Relaxed structures from a DFT study of Ta on Rh's site at the 1/2⟨110⟩ 60° dislocation in Rh (Fm-3m)

They can include metastable forms and reference structures, such as a clean host or a free molecule. Learned potentials proposed many of the starting structures, and made any amorphous part.

The defect in the dipole's cell (Rh629Ta), relaxed in PBEsol with the first 420 atoms held:
630
Lattice="40.6923 0 -0.6684 1.2043 26.2167 0.6924 0 0 8.0214" pbc="T T T"
Rh 19.523 1.009 -0.283
Rh 39.639 9.877 -0.299
Rh 29.058 0.848 -0.168
Rh 24.29 0.858 -0.246
Rh 25.884 3.016 -0.175
Rh 21.156 3.115 -0.21
Rh 22.783 5.244 -0.15
Rh 38.204 7.618 -0.202
Rh 35.098 9.699 -0.171
Rh 36.579 11.949 -0.233
Rh 33.828 0.95 -0.06
Rh 30.61 3.037 -0.112
Rh 35.337 3.162 -0.056
Rh 27.461 5.187 -0.125
Rh 32.133 5.243 -0.098
Rh 36.815 5.379 -0.078
Rh 33.62 7.463 -0.122
Rh 38.6 1.124 0.007
Rh 40.088 3.338 0.003
Rh 2.021 7.829 0.24
Rh 33.509 24.956 0.602
Rh 0.868 5.543 0.703
Rh 35.343 20.712 0.672
Rh 36.815 22.917 0.705
Rh 38.303 25.131 0.701
Rh 2.701 1.299 0.774
Rh 40.088 20.876 0.786
Rh 41.566 23.092 0.764
Rh 7.524 1.367 0.937
Rh 4.237 3.482 0.891
Rh 40.325 14.306 0.942
Rh 38.699 18.637 0.91
Rh 17.13 1.117 1.041
Rh 12.33 1.321 1.006
Rh 9.119 3.534 1.036
Rh 40.47 7.722 1.049
Rh 38.845 12.043 1.031
Rh 37.264 16.377 1.008
Rh 26.672 0.838 1.121
Rh 21.91 0.917 1.071
Rh 23.523 3.05 1.142
Rh 18.78 3.206 1.115
Rh 13.991 3.427 1.091
Rh 5.761 5.64 1.101
Rh 37.373 9.78 1.11
Rh 35.793 14.118 1.095
Rh 31.446 0.884 1.229
Rh 28.246 3.013 1.191
Rh 25.124 5.201 1.198
Rh 29.797 5.202 1.227
Rh 20.435 5.313 1.179
Rh 34.471 5.305 1.249
Rh 15.682 5.508 1.171
Rh 10.679 5.668 1.161
Rh 31.317 7.41 1.23
Rh 35.918 7.533 1.186
Rh 13.092 7.872 1.235
Rh 32.817 9.634 1.207
Rh 34.31 11.87 1.167
Rh 36.211 1.033 1.312
Rh 32.972 3.09 1.255
Rh 37.709 3.246 1.306
Rh 39.172 5.462 1.281
Rh 8.712 7.89 1.279
Rh 14.644 9.988 1.295
Rh 10.167 10.113 1.344
Rh 4.257 7.856 1.431
Rh 5.706 10.07 1.444
Rh 7.198 12.293 1.428
Rh 11.697 12.292 1.371
Rh 13.247 14.443 1.402
Rh 8.709 14.504 1.432
Rh 2.382 25.305 1.436
Rh 2.685 12.212 1.54
Rh 4.172 14.444 1.496
Rh 1.112 16.556 1.548
Rh 5.676 16.668 1.478
Rh 10.244 16.691 1.451
Rh 2.59 18.792 1.498
Rh 7.199 18.879 1.478
Rh 11.812 18.861 1.483
Rh 4.077 21.012 1.474
Rh 13.427 21.012 1.526
Rh 8.749 21.069 1.501
Rh 5.6 23.218 1.488
Rh 7.151 25.407 1.544
Rh 1.209 9.975 1.613
Rh 15.054 23.141 1.586
Rh 10.326 23.24 1.551
Rh 11.919 25.398 1.622
Rh 16.687 25.248 1.658
Rh 31.1 24.913 1.846
Rh 34.413 22.821 1.972
Rh 35.906 25.035 1.999
Rh 0.304 1.219 2.051
Rh 1.797 3.434 2.077
Rh 37.731 20.793 2.1
Rh 39.194 23.009 2.075
Rh 40.692 25.222 2.07
Rh 5.11 1.342 2.204
Rh 40.986 18.722 2.196
Rh 9.931 1.367 2.315
Rh 6.673 3.512 2.323
Rh 3.327 5.594 2.303
Rh 41.111 12.137 2.288
Rh 39.531 16.474 2.272
Rh 36.434 18.532 2.334
Rh 24.29 0.858 2.428
Rh 19.523 1.009 2.391
Rh 14.732 1.227 2.363
Rh 16.392 3.313 2.441
Rh 11.568 3.517 2.406
Rh 39.639 9.877 2.374
Rh 36.579 11.949 2.441
Rh 38.059 14.212 2.351
Rh 35.003 16.28 2.438
Rh 29.058 0.848 2.506
Rh 25.884 3.016 2.499
Rh 21.156 3.115 2.464
Rh 22.783 5.244 2.524
Rh 27.461 5.187 2.549
Rh 18.073 5.403 2.511
Rh 13.223 5.612 2.504
Rh 8.193 5.663 2.482
Rh 38.204 7.618 2.472
Rh 35.098 9.699 2.502
Rh 33.828 0.95 2.613
Rh 30.61 3.037 2.562
Rh 35.337 3.162 2.617
Rh 32.133 5.243 2.576
Rh 36.815 5.379 2.596
Rh 33.62 7.463 2.552
Rh 15.296 7.746 2.563
Rh 10.905 7.923 2.589
Rh 38.6 1.124 2.681
Rh 40.088 3.338 2.677
Rh 6.492 7.859 2.666
Rh 7.936 10.096 2.723
Rh 12.404 10.082 2.652
Rh 9.446 12.31 2.731
Rh 4.946 12.263 2.812
Rh 6.442 14.485 2.795
Rh 10.978 14.492 2.751
Rh 3.393 16.621 2.843
Rh 7.96 16.694 2.798
Rh 12.528 16.655 2.783
Rh 4.893 18.845 2.82
Rh 9.506 18.885 2.816
Rh 1.739 20.95 2.801
Rh 6.413 21.054 2.822
Rh 3.238 23.165 2.794
Rh 4.764 25.371 2.82
Rh 2.021 7.829 2.913
Rh 3.464 10.04 2.855
Rh 1.901 14.385 2.884
Rh 11.086 21.055 2.852
Rh 7.963 23.243 2.859
Rh 12.687 23.206 2.908
Rh 9.538 25.418 2.928
Rh 14.3 25.339 2.979
Rh 35.343 20.712 3.346
Rh 33.509 24.956 3.276
Rh 2.701 1.299 3.447
Rh 0.868 5.543 3.376
Rh 36.815 22.917 3.379
Rh 41.566 23.092 3.438
Rh 38.303 25.131 3.375
Rh 40.088 20.876 3.459
Rh 7.524 1.367 3.611
Rh 4.237 3.482 3.565
Rh 40.325 14.306 3.616
Rh 38.699 18.637 3.584
Rh 21.91 0.917 3.744
Rh 17.13 1.117 3.714
Rh 12.33 1.321 3.679
Rh 9.119 3.534 3.71
Rh 40.47 7.722 3.722
Rh 38.845 12.043 3.705
Rh 37.264 16.377 3.682
Rh 26.672 0.838 3.795
Rh 23.523 3.05 3.816
Rh 18.78 3.206 3.788
Rh 13.991 3.427 3.765
Rh 15.682 5.508 3.845
Rh 5.761 5.64 3.775
Rh 10.679 5.668 3.835
Rh 37.373 9.78 3.784
Rh 34.31 11.87 3.84
Rh 35.793 14.118 3.769
Rh 31.446 0.884 3.903
Rh 28.247 3.013 3.864
Rh 32.972 3.09 3.929
Rh 25.124 5.201 3.871
Rh 29.797 5.202 3.901
Rh 20.435 5.313 3.852
Rh 34.471 5.305 3.923
Rh 31.317 7.41 3.904
Rh 35.918 7.533 3.86
Rh 13.092 7.872 3.909
Rh 32.817 9.634 3.881
Rh 36.211 1.033 3.985
Rh 37.709 3.246 3.98
Rh 39.172 5.462 3.955
Rh 8.712 7.89 3.953
Rh 14.644 9.988 3.969
Rh 10.167 10.113 4.018
Rh 11.697 12.292 4.044
Rh 4.257 7.856 4.105
Rh 5.706 10.07 4.117
Rh 7.198 12.293 4.102
Rh 13.247 14.443 4.076
Rh 8.709 14.504 4.106
Rh 10.244 16.691 4.125
Rh 4.077 21.012 4.148
Rh 2.382 25.305 4.11
Rh 2.685 12.212 4.213
Rh 4.172 14.444 4.17
Rh 1.112 16.556 4.222
Rh 5.676 16.668 4.152
Rh 2.59 18.792 4.172
Rh 7.199 18.879 4.152
Rh 11.812 18.861 4.156
Rh 13.427 21.012 4.2
Rh 8.749 21.069 4.175
Rh 5.6 23.218 4.161
Rh 10.326 23.24 4.225
Rh 7.151 25.407 4.217
Rh 1.209 9.975 4.286
Rh 15.054 23.141 4.26
Rh 16.687 25.248 4.332
Rh 11.919 25.398 4.295
Rh 31.1 24.913 4.519
Rh 34.413 22.821 4.646
Rh 0.304 1.219 4.725
Rh 39.194 23.009 4.749
Rh 35.906 25.035 4.672
Rh 40.692 25.222 4.744
Rh 1.797 3.434 4.751
Rh 37.731 20.793 4.774
Rh 5.11 1.342 4.877
Rh 39.531 16.474 4.946
Rh 40.986 18.722 4.87
Rh 14.732 1.227 5.036
Rh 9.931 1.367 4.989
Rh 6.672 3.512 4.996
Rh 3.327 5.594 4.977
Rh 39.639 9.877 5.048
Rh 41.111 12.137 4.962
Rh 38.059 14.212 5.025
Rh 36.434 18.532 5.008
Rh 24.29 0.858 5.102
Rh 19.523 1.009 5.065
Rh 21.156 3.115 5.138
Rh 16.392 3.313 5.115
Rh 11.568 3.517 5.079
Rh 38.204 7.618 5.146
Rh 36.579 11.949 5.114
Rh 35.003 16.28 5.112
Rh 29.058 0.848 5.18
Rh 25.884 3.016 5.173
Rh 30.61 3.037 5.236
Rh 22.783 5.244 5.198
Rh 27.461 5.187 5.223
Rh 32.133 5.243 5.25
Rh 18.073 5.403 5.184
Rh 13.223 5.612 5.177
Rh 8.193 5.663 5.156
Rh 33.62 7.463 5.226
Rh 15.296 7.746 5.237
Rh 35.098 9.699 5.176
Rh 33.828 0.95 5.287
Rh 35.337 3.162 5.291
Rh 40.088 3.338 5.35
Rh 36.815 5.379 5.27
Rh 6.492 7.859 5.34
Rh 10.905 7.923 5.263
Rh 12.404 10.082 5.325
Rh 38.6 1.124 5.354
Rh 7.936 10.096 5.397
Rh 9.446 12.31 5.404
Rh 10.978 14.492 5.425
Rh 3.464 10.04 5.529
Rh 4.946 12.263 5.486
Rh 6.442 14.485 5.469
Rh 3.393 16.621 5.517
Rh 7.96 16.694 5.472
Rh 12.528 16.655 5.456
Rh 4.893 18.845 5.494
Rh 9.506 18.885 5.49
Rh 1.739 20.95 5.475
Rh 6.413 21.054 5.496
Rh 11.086 21.055 5.526
Rh 3.238 23.165 5.468
Rh 7.963 23.243 5.533
Rh 4.764 25.371 5.494
Rh 2.021 7.829 5.587
Rh 1.901 14.385 5.557
Rh 12.687 23.206 5.582
Rh 9.538 25.418 5.602
Rh 14.3 25.339 5.653
Rh 33.509 24.956 5.95
Rh 0.868 5.543 6.05
Rh 35.343 20.712 6.02
Rh 38.303 25.131 6.049
Rh 2.701 1.299 6.121
Rh 40.088 20.876 6.133
Rh 36.815 22.917 6.052
Rh 41.566 23.092 6.112
Rh 4.237 3.482 6.239
Rh 7.524 1.367 6.284
Rh 40.325 14.306 6.29
Rh 38.699 18.637 6.258
Rh 21.91 0.917 6.418
Rh 17.13 1.117 6.388
Rh 12.33 1.321 6.353
Rh 13.991 3.427 6.438
Rh 9.119 3.534 6.383
Rh 5.761 5.64 6.449
Rh 40.47 7.722 6.396
Rh 38.845 12.043 6.378
Rh 35.793 14.118 6.442
Rh 37.264 16.377 6.356
Rh 26.672 0.838 6.469
Rh 23.523 3.05 6.489
Rh 28.247 3.013 6.538
Rh 18.78 3.206 6.462
Rh 25.124 5.201 6.545
Rh 20.435 5.313 6.526
Rh 15.682 5.508 6.518
Rh 10.679 5.668 6.509
Rh 35.918 7.533 6.533
Rh 37.373 9.78 6.457
Rh 34.31 11.87 6.514
Rh 31.446 0.884 6.576
Rh 32.972 3.09 6.603
Rh 29.797 5.202 6.575
Rh 34.471 5.305 6.596
Rh 39.172 5.462 6.629
Rh 31.317 7.41 6.577
Rh 8.712 7.89 6.627
Rh 13.092 7.872 6.583
Rh 32.817 9.634 6.554
Rh 14.644 9.988 6.643
Rh 36.211 1.033 6.659
Rh 37.709 3.246 6.654
Rh 10.167 10.113 6.691
Rh 11.697 12.292 6.718
Rh 4.257 7.856 6.778
Rh 5.706 10.071 6.791
Rh 7.198 12.293 6.775
Rh 4.172 14.444 6.843
Rh 13.247 14.443 6.75
Rh 8.709 14.504 6.78
Rh 5.676 16.668 6.826
Rh 10.244 16.691 6.799
Rh 2.59 18.792 6.846
Rh 7.199 18.879 6.826
Rh 11.812 18.861 6.83
Rh 4.077 21.012 6.821
Rh 8.749 21.069 6.848
Rh 5.6 23.218 6.835
Rh 2.382 25.305 6.784
Rh 2.685 12.212 6.887
Rh 1.112 16.556 6.895
Rh 13.427 21.012 6.874
Rh 15.054 23.141 6.934
Rh 10.326 23.24 6.898
Rh 7.151 25.407 6.891
Rh 1.209 9.975 6.96
Rh 16.687 25.248 7.006
Rh 11.919 25.398 6.969
Rh 31.1 24.913 7.193
Rh 34.413 22.821 7.319
Rh 35.906 25.035 7.346
Rh 0.304 1.219 7.398
Rh 1.797 3.434 7.424
Rh 37.731 20.793 7.447
Rh 39.194 23.009 7.422
Rh 40.692 25.222 7.417
Rh 40.986 18.722 7.544
Rh 5.11 1.342 7.551
Rh 41.111 12.137 7.635
Rh 39.531 16.474 7.62
Rh 14.732 1.227 7.71
Rh 9.931 1.367 7.662
Rh 6.672 3.512 7.67
Rh 3.327 5.594 7.651
Rh 38.059 14.212 7.698
Rh 36.434 18.532 7.681
Rh 16.392 3.313 7.788
Rh 11.568 3.517 7.753
Rh 8.193 5.663 7.829
Rh 35.003 16.28 7.785
Rh 18.073 5.403 7.858
Rh 13.223 5.612 7.851
Rh 15.296 7.746 7.911
Rh 10.905 7.924 7.936
Rh 6.492 7.859 8.014
Rh 12.404 10.082 7.999
Rh 7.936 10.096 8.07
Rh 9.446 12.31 8.078
Rh 6.442 14.485 8.143
Rh 10.978 14.492 8.1
Rh 7.96 16.694 8.146
Rh 12.528 16.655 8.131
Rh 1.739 20.95 8.149
Rh 3.238 23.165 8.142
Rh 3.464 10.04 8.202
Rh 4.946 12.263 8.16
Rh 1.901 14.385 8.232
Rh 3.393 16.621 8.191
Rh 4.893 18.845 8.168
Rh 9.506 18.885 8.164
Rh 6.413 21.054 8.171
Rh 11.086 21.055 8.2
Rh 7.963 23.243 8.207
Rh 4.764 25.371 8.168
Rh 12.687 23.206 8.256
Rh 14.3 25.339 8.327
Rh 9.538 25.418 8.276
Rh 33.528 14.042 -0.162
Rh 24.398 7.394 -0.107
Rh 29.012 7.376 -0.102
Rh 19.806 7.522 -0.113
Rh 25.968 9.56 -0.077
Rh 30.536 9.585 -0.102
Rh 21.407 9.661 -0.064
Rh 27.502 11.751 -0.054
Rh 32.041 11.81 -0.119
Rh 22.966 11.813 -0.025
Rh 24.517 13.965 0.007
Rh 29.016 13.963 -0.046
Rh 26.061 16.14 0.04
Rh 23.108 18.399 0.145
Rh 27.517 18.359 0.106
Rh 25.523 20.595 0.22
Rh 30.448 20.616 0.273
Rh 27.093 22.722 0.34
Rh 22.217 22.836 0.285
Rh 23.88 24.94 0.37
Rh 28.687 24.89 0.438
Rh 31.971 22.773 0.482
Rh 34.194 18.426 1.139
Rh 22.096 7.445 1.227
Rh 26.705 7.371 1.235
Rh 17.535 7.623 1.224
Rh 31.271 13.989 1.238
Rh 32.75 16.215 1.199
Rh 23.683 9.596 1.268
Rh 28.253 9.559 1.252
Rh 19.139 9.756 1.276
Rh 25.241 11.74 1.309
Rh 29.772 11.768 1.255
Rh 20.702 11.896 1.319
Rh 16.196 12.115 1.341
Rh 26.767 13.943 1.33
Rh 28.303 16.158 1.342
Rh 22.264 14.037 1.363
Rh 17.761 14.25 1.384
Rh 23.811 16.175 1.385
Rh 19.3 16.391 1.446
Rh 14.804 16.589 1.445
Rh 29.731 18.4 1.391
Rh 25.306 18.332 1.461
Rh 20.905 18.506 1.495
Rh 16.4 18.733 1.49
Rh 18.139 20.854 1.54
Rh 28.012 20.59 1.57
Rh 23 20.676 1.564
Rh 24.65 22.754 1.646
Rh 19.817 22.943 1.61
Rh 32.882 20.661 1.74
Rh 29.535 22.742 1.725
Rh 26.282 24.892 1.735
Rh 21.477 25.031 1.689
Rh 33.529 14.041 2.512
Rh 24.398 7.391 2.567
Rh 29.013 7.375 2.572
Rh 19.806 7.524 2.561
Rh 25.969 9.559 2.599
Rh 30.536 9.585 2.572
Rh 21.406 9.665 2.608
Rh 16.886 9.867 2.619
Rh 27.509 11.748 2.62
Rh 22.968 11.815 2.649
Rh 32.04 11.809 2.555
Rh 29.02 13.953 2.625
Rh 30.516 16.182 2.609
Rh 31.962 18.401 2.623
Rh 18.446 12.001 2.667
Rh 13.948 12.222 2.691
Rh 24.517 13.964 2.687
Rh 20.013 14.142 2.711
Rh 15.507 14.358 2.73
Rh 26.048 16.142 2.714
Rh 21.569 16.271 2.756
Rh 17.065 16.498 2.777
Rh 23.115 18.392 2.814
Rh 27.505 18.357 2.775
Rh 18.666 18.637 2.829
Rh 14.112 18.809 2.824
Rh 25.522 20.592 2.89
Rh 30.449 20.616 2.947
Rh 20.537 20.75 2.881
Rh 15.776 20.944 2.872
Rh 17.43 23.05 2.936
Rh 27.091 22.723 3.014
Rh 22.223 22.836 2.96
Rh 23.88 24.941 3.044
Rh 19.079 25.14 3.01
Rh 28.686 24.889 3.112
Rh 31.972 22.773 3.156
Rh 34.194 18.426 3.813
Rh 22.097 7.445 3.9
Rh 26.704 7.371 3.907
Rh 17.535 7.624 3.897
Rh 23.683 9.596 3.942
Rh 28.253 9.559 3.927
Rh 19.139 9.756 3.949
Rh 29.772 11.767 3.932
Rh 31.27 13.989 3.915
Rh 32.75 16.214 3.87
Rh 25.242 11.741 3.962
Rh 20.702 11.897 3.997
Rh 16.196 12.115 4.015
Rh 26.768 13.943 3.993
Rh 22.264 14.039 4.037
Rh 28.303 16.156 3.988
Rh 17.76 14.249 4.058
Rh 23.807 16.182 4.093
Rh 19.3 16.388 4.095
Rh 14.804 16.588 4.115
Rh 25.305 18.337 4.143
Rh 29.728 18.4 4.061
Rh 20.907 18.504 4.154
Rh 16.399 18.733 4.165
Rh 28.011 20.592 4.242
Rh 22.995 20.677 4.212
Rh 18.139 20.854 4.215
Rh 24.646 22.756 4.319
Rh 19.818 22.943 4.284
Rh 32.882 20.661 4.414
Rh 29.535 22.743 4.399
Rh 26.281 24.891 4.41
Rh 21.477 25.031 4.361
Rh 24.398 7.394 5.242
Rh 29.012 7.376 5.246
Rh 19.806 7.522 5.234
Rh 30.535 9.585 5.246
Rh 32.041 11.81 5.229
Rh 33.528 14.042 5.186
Rh 25.968 9.56 5.275
Rh 21.407 9.662 5.28
Rh 16.885 9.866 5.293
Rh 22.967 11.814 5.322
Rh 27.502 11.752 5.294
Rh 18.442 12 5.34
Rh 29.015 13.963 5.299
Rh 30.515 16.184 5.285
Rh 31.959 18.401 5.297
Rh 13.948 12.222 5.365
Rh 24.517 13.965 5.357
Rh 20.008 14.135 5.386
Rh 15.508 14.358 5.405
Rh 26.055 16.144 5.386
Rh 21.556 16.269 5.432
Rh 27.516 18.361 5.442
Rh 17.064 16.498 5.453
Rh 23.108 18.404 5.495
Rh 18.672 18.629 5.501
Rh 14.112 18.808 5.498
Rh 15.775 20.944 5.546
Rh 25.518 20.599 5.559
Rh 30.448 20.615 5.621
Rh 20.536 20.746 5.554
Rh 22.217 22.836 5.637
Rh 17.43 23.05 5.61
Rh 27.092 22.723 5.688
Rh 23.88 24.94 5.719
Rh 19.08 25.139 5.684
Rh 31.971 22.773 5.829
Rh 28.687 24.89 5.786
Rh 32.751 16.214 6.545
Rh 34.192 18.426 6.487
Rh 22.097 7.446 6.574
Rh 26.705 7.369 6.582
Rh 17.536 7.626 6.571
Rh 23.684 9.603 6.616
Rh 28.253 9.56 6.6
Rh 19.139 9.755 6.623
Rh 25.235 11.762 6.647
Rh 29.77 11.77 6.604
Rh 31.269 13.99 6.587
Rh 20.689 11.871 6.667
Rh 16.196 12.116 6.689
Rh 26.769 13.945 6.671
Rh 22.256 14.028 6.71
Rh 17.762 14.252 6.732
Rh 28.287 16.159 6.678
Rh 29.727 18.396 6.736
Ta 23.813 16.194 6.751
Rh 19.317 16.384 6.781
Rh 14.802 16.589 6.791
Rh 25.336 18.347 6.814
Rh 20.909 18.506 6.837
Rh 16.401 18.732 6.838
Rh 28.012 20.591 6.916
Rh 23.003 20.655 6.898
Rh 18.139 20.852 6.888
Rh 24.644 22.746 6.994
Rh 19.819 22.942 6.958
Rh 21.477 25.032 7.035
Rh 32.882 20.662 7.088
Rh 29.536 22.743 7.073
Rh 26.281 24.89 7.083
Rh 16.885 9.866 7.967
Rh 18.443 12 8.016
Rh 13.948 12.222 8.038
Rh 30.516 16.184 7.954
Rh 31.96 18.401 7.97
Rh 20.008 14.135 8.059
Rh 15.508 14.358 8.078
Rh 21.559 16.267 8.104
Rh 17.064 16.497 8.122
Rh 18.671 18.629 8.176
Rh 14.112 18.808 8.172
Rh 20.537 20.746 8.229
Rh 15.775 20.944 8.219
Rh 17.43 23.05 8.283
Rh 19.08 25.139 8.357
